Relaxed crystal structures

LaSCl (Pnma), relaxed in r2SCAN:
{"group": "Pnma", "cell": {"a": 7.583, "b": 4.6, "c": 8.63}, "sites": [["La", "4c", 0.2737, 0.25, 0.1045], ["S", "4c", 0.1488, 0.25, 0.4209], ["Cl", "4c", 0.0204, 0.25, 0.839]]}

AcSCl (Pnma), relaxed in r2SCAN:
{"group": "Pnma", "cell": {"a": 7.764, "b": 4.763, "c": 8.906}, "sites": [["Ac", "4c", 0.271, 0.25, 0.1018], ["S", "4c", 0.1503, 0.25, 0.4192], ["Cl", "4c", 0.0175, 0.25, 0.8374]]}

LuSCl (Pmmn), relaxed in r2SCAN:
{"group": "Pmmn", "origin": 2, "cell": {"a": 5.267, "b": 3.876, "c": 7.755}, "sites": [["Lu", "2b", 0.25, 0.75, 0.1433], ["S", "2a", 0.25, 0.25, 0.9034], ["Cl", "2a", 0.25, 0.25, 0.3678]]}

LuSCl (P21/c), relaxed in r2SCAN:
{"group": "P2_1/c", "cell": {"a": 6.495, "b": 6.534, "c": 6.687, "beta": 100.61}, "sites": [["Lu", "4e", 0.3122, 0.0449, 0.2055], ["S", "4e", 0.4347, 0.7589, 0.4884], ["Cl", "4e", 0.064, 0.3346, 0.3383]]}

AcSCl (R-3m), relaxed in r2SCAN:
{"group": "R-3m", "cell": {"a": 4.996, "c": 24.682}, "sites": [["Ac", "6c", 0, 0, 0.2418], ["S", "6c", 0, 0, 0.1216], ["Cl", "6c", 0, 0, 0.3708]]}

AcSCl (Pca21), relaxed in r2SCAN:
{"group": "Pca2_1", "cell": {"a": 7.268, "b": 7.151, "c": 7.18}, "sites": [["Ac", "4a", 0.03, 0.2987, 0.25], ["S", "4a", 0.2531, 0.5392, 0.4983], ["Cl", "4a", 0.3613, 0.0632, 0.103]]}

AcSCl (P4/nmm), relaxed in r2SCAN:
{"group": "P4/nmm", "origin": 2, "cell": {"a": 5.023, "c": 7.132}, "sites": [["Ac", "2c", 0.25, 0.25, 0.2163], ["S", "2a", 0.75, 0.25, 0], ["Cl", "2b", 0.75, 0.25, 0.5]]}
